Relaxed surfaces of Y5W2O12 (C2/m)

Miller indices refer to the conventional cell with roughly a = 12.4 Å, b = 5.8 Å, c = 7.6 Å, beta = 108.0°. A slab's termination, or an adsorbate's site, needn't be the most stable one. Unless it was free, the lattice is the bulk crystal's, which may come from another functional.

A (11-2) slab with H2O added as an adsorbate (2 H, 37 O, 6 W and 15 Y atoms, net moment 3 μB), relaxed in r2SCAN+U with the first 19 atoms held:
60
Lattice="6.7837 0 0 -0.1438 11.8046 0 0 0 24.1821" pbc="T T F"
O 0.478 10.754 6.436
O -0.015 7.944 6.773
O 3.144 9.842 6.77
O 3.493 2.107 7.026
O 6.7 3.947 7.089
W 1.443 9.079 7.08
O 2.506 7.338 7.342
Y 4.09 0.068 7.696
Y 1.395 2.413 7.739
Y 4.557 3.991 7.671
Y 0.799 5.894 7.824
Y 4.531 8.066 7.857
O 6.215 0.977 8.128
W 0.327 10.952 8.32
O 5.365 6.066 8.448
O 2.342 4.274 8.488
O 5.341 10.083 8.547
O 2.114 0.238 8.596
O 1.32 9.273 8.99
O 4.996 3.122 9.585
O 4.354 0.333 10.028
O 0.966 2.318 10.026
W 5.962 1.45 10.121
O 0.998 6.277 10.054
O 4.141 8.082 10.072
O 0.043 11.469 10.375
Y 1.824 4.288 10.739
Y 5.633 6.491 10.761
Y 1.969 8.253 10.841
Y 2.271 0.43 10.933
Y 5.073 10.019 10.901
O 3.908 5.027 11.334
W 4.935 3.246 11.574
O 6.575 8.403 11.591
O 2.93 10.205 11.615
O 3.2 2.422 11.691
O 6.473 4.333 11.683
O 5.889 1.572 12.105
O 2.636 7.208 12.691
O 1.987 4.464 13.139
O 1.747 0.401 13.178
O 5.401 6.41 13.167
O 5.364 10.423 13.207
W 3.627 5.538 13.388
O 4.657 3.702 13.604
Y 6.207 8.442 13.791
Y 3.155 10.618 13.822
Y 6.325 0.686 13.989
Y 2.701 2.252 13.952
Y -0.013 4.576 14.107
O 1.461 9.17 14.269
O 4.181 0.729 14.587
W 2.514 7.453 14.59
O 0.617 2.53 14.655
O 3.969 8.577 14.923
O 0.832 6.736 14.987
O 3.465 5.784 15.296
H 4.837 5.336 16.069
O 5.781 5.052 16.234
H 6.256 5.854 16.485

A (11-2) slab with H2O added as an adsorbate (2 H, 37 O, 6 W and 15 Y atoms, net moment 3 μB), relaxed in r2SCAN+U with the first 19 atoms held:
60
Lattice="6.7837 0 0 -0.1438 11.8046 0 0 0 24.1821" pbc="T T F"
O 0.478 10.754 6.436
O -0.015 7.944 6.773
O 3.144 9.842 6.77
O 3.493 2.107 7.026
O 6.7 3.947 7.089
W 1.443 9.079 7.08
O 2.506 7.338 7.342
Y 4.09 0.068 7.696
Y 1.395 2.413 7.739
Y 4.557 3.991 7.671
Y 0.799 5.894 7.824
Y 4.531 8.066 7.857
O 6.215 0.977 8.128
W 0.327 10.952 8.32
O 5.365 6.066 8.448
O 2.342 4.274 8.488
O 5.341 10.083 8.547
O 2.114 0.238 8.596
O 1.32 9.273 8.99
O 5.005 3.128 9.589
O 4.355 0.338 10.029
O 0.966 2.319 10.022
W 5.965 1.448 10.135
O 1.001 6.28 10.051
O 4.14 8.082 10.075
O 0.043 11.465 10.376
Y 1.837 4.288 10.723
Y 5.634 6.494 10.752
Y 1.969 8.251 10.84
Y 2.266 0.435 10.933
Y 5.067 10.026 10.904
O 3.918 5.031 11.331
W 4.939 3.238 11.573
O 6.576 8.408 11.605
O 2.91 10.204 11.623
O 3.206 2.431 11.687
O 6.486 4.343 11.687
O 5.897 1.57 12.114
O 2.613 7.231 12.716
O 1.997 4.469 13.106
O 5.395 6.425 13.147
O 1.759 0.436 13.161
O 5.329 10.421 13.184
W 3.63 5.549 13.388
O 4.668 3.726 13.603
Y 6.154 8.448 13.796
Y 3.16 10.647 13.822
Y 2.695 2.267 13.951
Y 0.014 4.623 14.008
Y 6.343 0.68 14.078
O 1.414 9.195 14.388
O 4.171 0.747 14.595
W 2.508 7.413 14.63
O 0.603 2.608 14.665
O 0.805 6.68 14.947
O 3.939 8.579 14.92
O 3.478 5.772 15.276
H 0.849 10.177 15.309
O 0.344 10.997 15.727
H 0.391 10.96 16.683

A (11-2) slab with H2O added as an adsorbate (2 H, 37 O, 6 W and 15 Y atoms, net moment 3 μB), relaxed in r2SCAN+U with the first 19 atoms held:
60
Lattice="6.7837 0 0 -0.1438 11.8046 0 0 0 24.1821" pbc="T T F"
O 0.478 10.754 6.436
O -0.015 7.944 6.773
O 3.144 9.842 6.77
O 3.493 2.107 7.026
O 6.7 3.947 7.089
W 1.443 9.079 7.08
O 2.506 7.338 7.342
Y 4.09 0.068 7.696
Y 1.395 2.413 7.739
Y 4.557 3.991 7.671
Y 0.799 5.894 7.824
Y 4.531 8.066 7.857
O 6.215 0.977 8.128
W 0.327 10.952 8.32
O 5.365 6.066 8.448
O 2.342 4.274 8.488
O 5.341 10.083 8.547
O 2.114 0.238 8.596
O 1.32 9.273 8.99
O 5.015 3.124 9.591
O 4.367 0.337 10.036
O 0.978 2.32 10.019
O 0.992 6.282 10.046
W 5.98 1.443 10.144
O 4.116 8.085 10.065
O 0.045 11.456 10.386
Y 1.84 4.296 10.718
Y 5.612 6.49 10.737
Y 2.276 0.444 10.924
Y 1.933 8.269 10.859
Y 5.042 10.011 10.896
O 3.918 5.009 11.331
W 4.961 3.229 11.572
O 6.538 8.394 11.592
O 2.895 10.211 11.625
O 3.236 2.422 11.697
O 6.491 4.369 11.68
O 5.949 1.603 12.135
O 2.613 7.153 12.661
O 1.75 0.48 13.127
O 1.981 4.413 13.113
O 5.383 6.405 13.15
O 5.293 10.378 13.199
W 3.615 5.514 13.391
O 4.7 3.705 13.616
Y 6.151 8.423 13.808
Y 3.051 10.626 13.846
Y 6.329 0.441 14.032
Y 2.784 2.232 13.957
Y -0.003 4.733 13.968
O 1.408 9.111 14.198
O 4.177 0.712 14.544
W 2.479 7.419 14.562
O 0.692 2.753 14.883
O 0.773 6.667 14.916
O 3.906 8.558 14.894
O 3.443 5.755 15.264
H 0.571 2.204 15.678
O 0.602 0.202 15.886
H 0.412 11.672 16.78

A (11-2) slab with NH3 added as an adsorbate (3 H, 1 N, 36 O, 6 W and 15 Y atoms, net moment 3 μB), relaxed in r2SCAN+U with the first 19 atoms held:
61
Lattice="6.7837 0 0 -0.1438 11.8046 0 0 0 24.1821" pbc="T T F"
O 0.478 10.754 6.436
O -0.015 7.944 6.773
O 3.144 9.842 6.77
O 3.493 2.107 7.026
O 6.7 3.947 7.089
W 1.443 9.079 7.08
O 2.506 7.338 7.342
Y 4.09 0.068 7.696
Y 1.395 2.413 7.739
Y 4.557 3.991 7.671
Y 0.799 5.894 7.824
Y 4.531 8.066 7.857
O 6.215 0.977 8.128
W 0.327 10.952 8.32
O 5.365 6.066 8.448
O 2.342 4.274 8.488
O 5.341 10.083 8.547
O 2.114 0.238 8.596
O 1.32 9.273 8.99
O 4.993 3.123 9.581
O 4.354 0.333 10.034
O 0.963 2.317 10.027
O 0.997 6.275 10.05
W 5.959 1.455 10.121
O 4.145 8.085 10.072
O 0.039 11.476 10.376
Y 1.831 4.292 10.725
Y 5.626 6.497 10.754
Y 2.266 0.42 10.935
Y 1.983 8.224 10.859
Y 5.076 10.022 10.905
O 3.906 5.028 11.328
W 4.918 3.252 11.569
O 6.583 8.412 11.59
O 2.922 10.201 11.63
O 3.201 2.409 11.691
O 6.479 4.336 11.674
O 5.89 1.586 12.107
O 2.603 7.217 12.736
O 1.998 4.453 13.108
O 5.379 6.419 13.13
O 1.735 0.408 13.194
O 5.375 10.446 13.204
W 3.613 5.568 13.416
O 4.659 3.718 13.589
Y 6.216 8.44 13.787
Y 3.146 10.592 13.826
Y 2.692 2.259 13.95
Y 6.312 0.697 13.981
Y 0.007 4.625 13.982
O 1.441 9.18 14.433
O 4.165 0.724 14.613
O 0.601 2.582 14.676
W 2.505 7.435 14.717
O 4.024 8.557 14.849
O 0.786 6.621 14.892
O 3.503 5.727 15.298
N 2.354 7.745 16.957
H 2.04 8.678 17.197
H 1.697 7.074 17.338
H 3.265 7.585 17.371

A (11-2) slab with NH3 added as an adsorbate (3 H, 1 N, 36 O, 6 W and 15 Y atoms, net moment 3 μB), relaxed in r2SCAN+U with the first 19 atoms held:
61
Lattice="6.7837 0 0 -0.1438 11.8046 0 0 0 24.1821" pbc="T T F"
O 0.478 10.754 6.436
O -0.015 7.944 6.773
O 3.144 9.842 6.77
O 3.493 2.107 7.026
O 6.7 3.947 7.089
W 1.443 9.079 7.08
O 2.506 7.338 7.342
Y 4.09 0.068 7.696
Y 1.395 2.413 7.739
Y 4.557 3.991 7.671
Y 0.799 5.894 7.824
Y 4.531 8.066 7.857
O 6.215 0.977 8.128
W 0.327 10.952 8.32
O 5.365 6.066 8.448
O 2.342 4.274 8.488
O 5.341 10.083 8.547
O 2.114 0.238 8.596
O 1.32 9.273 8.99
O 4.996 3.12 9.584
O 4.356 0.33 10.031
O 0.967 2.317 10.027
W 5.963 1.451 10.122
O 1 6.279 10.054
O 4.143 8.083 10.072
O 0.044 11.468 10.376
Y 1.828 4.289 10.738
Y 5.633 6.491 10.761
Y 1.971 8.252 10.843
Y 2.273 0.43 10.929
Y 5.075 10.019 10.903
O 3.911 5.025 11.337
W 4.938 3.251 11.577
O 6.575 8.403 11.598
O 2.93 10.205 11.62
O 3.203 2.419 11.689
O 6.478 4.334 11.674
O 5.892 1.576 12.108
O 2.653 7.213 12.691
O 1.995 4.458 13.137
O 1.747 0.403 13.178
O 5.407 6.402 13.166
O 5.362 10.427 13.213
W 3.633 5.54 13.402
O 4.663 3.7 13.605
Y 6.205 8.438 13.799
Y 3.152 10.618 13.825
Y 2.697 2.254 13.942
Y 6.327 0.684 13.982
Y -0.001 4.603 14.101
O 1.452 9.179 14.29
O 4.181 0.735 14.608
W 2.512 7.453 14.593
O 0.622 2.529 14.678
O 3.963 8.585 14.928
O 0.822 6.726 14.95
O 3.464 5.79 15.296
H 4.935 5.111 16.343
N 5.891 4.747 16.425
H 5.87 3.851 16.896
H 6.429 5.394 16.99

A (11-2) slab with NH3 added as an adsorbate (3 H, 1 N, 36 O, 6 W and 15 Y atoms, net moment 3 μB), relaxed in r2SCAN+U with the first 19 atoms held:
61
Lattice="6.7837 0 0 -0.1438 11.8046 0 0 0 24.1821" pbc="T T F"
O 0.478 10.754 6.436
O -0.015 7.944 6.773
O 3.144 9.842 6.77
O 3.493 2.107 7.026
O 6.7 3.947 7.089
W 1.443 9.079 7.08
O 2.506 7.338 7.342
Y 4.09 0.068 7.696
Y 1.395 2.413 7.739
Y 4.557 3.991 7.671
Y 0.799 5.894 7.824
Y 4.531 8.066 7.857
O 6.215 0.977 8.128
W 0.327 10.952 8.32
O 5.365 6.066 8.448
O 2.342 4.274 8.488
O 5.341 10.083 8.547
O 2.114 0.238 8.596
O 1.32 9.273 8.99
O 4.999 3.12 9.565
O 4.352 0.337 10.036
O 0.961 2.317 10.019
W 5.957 1.458 10.121
O 1.006 6.287 10.052
O 4.14 8.089 10.083
O 0.036 11.48 10.378
Y 1.817 4.285 10.709
Y 5.644 6.51 10.745
Y 2.261 0.431 10.927
Y 1.991 8.217 10.905
Y 5.065 10.035 10.898
O 3.891 5.06 11.236
W 4.911 3.269 11.546
O 6.469 4.368 11.648
O 6.571 8.421 11.603
O 2.907 10.209 11.636
O 3.199 2.434 11.664
O 5.888 1.622 12.108
O 2.543 7.253 12.861
O 2 4.411 13.125
O 1.74 0.451 13.169
W 3.577 5.634 13.243
O 5.391 6.412 13.17
O 5.364 10.492 13.172
O 4.628 3.789 13.544
Y 6.14 8.464 13.781
Y 3.157 10.662 13.818
Y 2.68 2.297 13.945
Y 6.326 0.711 13.984
Y 0.016 4.644 13.956
O 4.174 0.771 14.583
O 1.313 9.377 14.561
O 0.582 2.596 14.673
O 3.969 8.598 14.707
O 0.758 6.668 14.804
W 2.293 7.752 15.036
O 3.376 5.925 15.383
H 4.206 6.099 15.839
N 2.108 8.139 16.952
H 1.634 8.955 17.313
H 2.413 7.532 17.7

A (11-2) slab with NH3 added as an adsorbate (3 H, 1 N, 36 O, 6 W and 15 Y atoms, net moment 3 μB), relaxed in r2SCAN+U with the first 19 atoms held:
61
Lattice="6.7837 0 0 -0.1438 11.8046 0 0 0 24.1821" pbc="T T F"
O 0.478 10.754 6.436
O -0.015 7.944 6.773
O 3.144 9.842 6.77
O 3.493 2.107 7.026
O 6.7 3.947 7.089
W 1.443 9.079 7.08
O 2.506 7.338 7.342
Y 4.09 0.068 7.696
Y 1.395 2.413 7.739
Y 4.557 3.991 7.671
Y 0.799 5.894 7.824
Y 4.531 8.066 7.857
O 6.215 0.977 8.128
W 0.327 10.952 8.32
O 5.365 6.066 8.448
O 2.342 4.274 8.488
O 5.341 10.083 8.547
O 2.114 0.238 8.596
O 1.32 9.273 8.99
O 4.991 3.124 9.582
O 4.354 0.333 10.034
O 0.963 2.317 10.026
O 0.997 6.274 10.05
W 5.959 1.455 10.121
O 4.146 8.085 10.071
O 0.039 11.475 10.376
Y 1.831 4.291 10.724
Y 5.627 6.497 10.754
Y 2.266 0.42 10.934
Y 1.983 8.224 10.858
Y 5.076 10.023 10.904
O 3.905 5.028 11.326
W 4.918 3.252 11.568
O 6.584 8.413 11.589
O 2.921 10.201 11.629
O 3.2 2.409 11.69
O 6.479 4.336 11.674
O 5.889 1.588 12.107
O 2.607 7.221 12.736
O 1.998 4.453 13.107
O 5.38 6.421 13.128
O 1.734 0.408 13.192
O 5.373 10.447 13.201
W 3.612 5.57 13.415
O 4.657 3.72 13.589
Y 6.216 8.44 13.784
Y 3.145 10.592 13.825
Y 2.691 2.259 13.949
Y 6.312 0.697 13.981
Y 0.006 4.625 13.981
O 1.44 9.18 14.434
O 4.165 0.723 14.612
O 0.601 2.582 14.674
W 2.507 7.435 14.718
O 4.024 8.56 14.847
O 0.788 6.62 14.889
O 3.509 5.734 15.298
N 2.333 7.757 16.95
H 1.951 8.673 17.156
H 1.718 7.05 17.335
H 3.245 7.67 17.381

A (11-2) slab (36 O, 6 W and 15 Y atoms, net moment 3 μB), relaxed in r2SCAN+U with the first 19 atoms held:
57
Lattice="6.7837 0 0 -0.1438 11.8046 0 0 0 24.1821" pbc="T T F"
O 0.478 10.754 6.436
O -0.015 7.944 6.773
O 3.144 9.842 6.77
O 3.493 2.107 7.026
O 6.7 3.947 7.089
W 1.443 9.079 7.08
O 2.506 7.338 7.342
Y 4.09 0.068 7.696
Y 1.395 2.413 7.739
Y 4.557 3.991 7.671
Y 0.799 5.894 7.824
Y 4.531 8.066 7.857
O 6.215 0.977 8.128
W 0.327 10.952 8.32
O 5.365 6.066 8.448
O 2.342 4.274 8.488
O 5.341 10.083 8.547
O 2.114 0.238 8.596
O 1.32 9.273 8.99
O 4.998 3.12 9.583
O 4.355 0.332 10.031
O 0.967 2.315 10.026
W 5.964 1.448 10.122
O 0.998 6.278 10.052
O 4.138 8.086 10.072
O 0.043 11.468 10.378
Y 1.834 4.29 10.726
Y 5.628 6.495 10.754
Y 1.963 8.253 10.85
Y 2.268 0.425 10.94
Y 5.072 10.021 10.911
O 3.919 5.015 11.318
W 4.931 3.241 11.569
O 6.571 8.409 11.598
O 2.921 10.207 11.63
O 3.207 2.41 11.696
O 6.485 4.329 11.682
O 5.894 1.571 12.106
O 2.638 7.2 12.688
O 2 4.449 13.105
O 5.402 6.408 13.138
O 1.733 0.412 13.197
O 5.354 10.432 13.221
W 3.636 5.539 13.397
O 4.674 3.705 13.6
Y 6.19 8.438 13.808
Y 3.138 10.608 13.839
Y 6.309 0.702 13.999
Y 2.693 2.261 13.959
Y 0.018 4.619 14.01
O 1.434 9.155 14.309
O 4.167 0.735 14.598
W 2.501 7.426 14.597
O 0.598 2.583 14.665
O 0.81 6.657 14.921
O 3.954 8.566 14.902
O 3.479 5.765 15.271
